Relaxed crystal structures

Mg2CdO3 (P-3m1), relaxed in HSEsol:
{"group": "P-3m1", "cell": {"a": 3.057, "c": 7.624}, "sites": [["Mg", "2d", "1/3", "2/3", 0.3436], ["Cd", "1a", 0, 0, 0], ["O", "1b", 0, 0, 0.5], ["O", "2d", "1/3", "2/3", 0.807]]}

MgHgCd2S4 (I-42m), relaxed in r2SCAN+rVV10:
{"group": "I-42m", "cell": {"a": 5.8, "c": 11.644}, "sites": [["Mg", "2a", 0, 0, 0], ["Hg", "2b", 0, 0, 0.5], ["Cd", "4d", 0, 0.5, 0.25], ["S", "8i", 0.2409, 0.2409, 0.1227]]}

MgCd2SeS2 (Cc), relaxed in r2SCAN+rVV10:
{"group": "Cc", "cell": {"a": 12.481, "b": 7.188, "c": 6.745, "beta": 89.8}, "sites": [["Mg", "4a", 0.174, 0.1587, 0], ["Cd", "4a", 0.8283, 0.1639, -0.0015], ["Cd", "4a", 0.0026, 0.3212, 0.4824], ["Se", "4a", 0.0061, 0.3258, 0.875], ["S", "4a", 0.1702, 0.1549, 0.3619], ["S", "4a", 0.8286, 0.1696, 0.3756]]}

Mg2CdSe3 (I-4m2), relaxed in r2SCAN+rVV10:
{"group": "I-4m2", "cell": {"a": 4.242, "c": 17.872}, "sites": [["Cd", "2a", 0, 0, 0], ["Mg", "4e", 0, 0, 0.3314], ["Se", "4f", 0, 0.5, 0.088], ["Se", "2d", 0, 0.5, 0.75]]}

MgHgCd2S4 (Pmn21), relaxed in r2SCAN+rVV10:
{"group": "Pmn2_1", "cell": {"a": 8.211, "b": 7.126, "c": 6.699}, "sites": [["Cd", "4b", 0.2498, 0.3334, 0], ["Mg", "2a", 0, 0.8335, -0.0008], ["Hg", "2a", 0, 0.1643, 0.5006], ["S", "4b", 0.2581, 0.3301, 0.3787], ["S", "2a", 0, 0.8286, 0.3631], ["S", "2a", 0, 0.157, 0.8826]]}
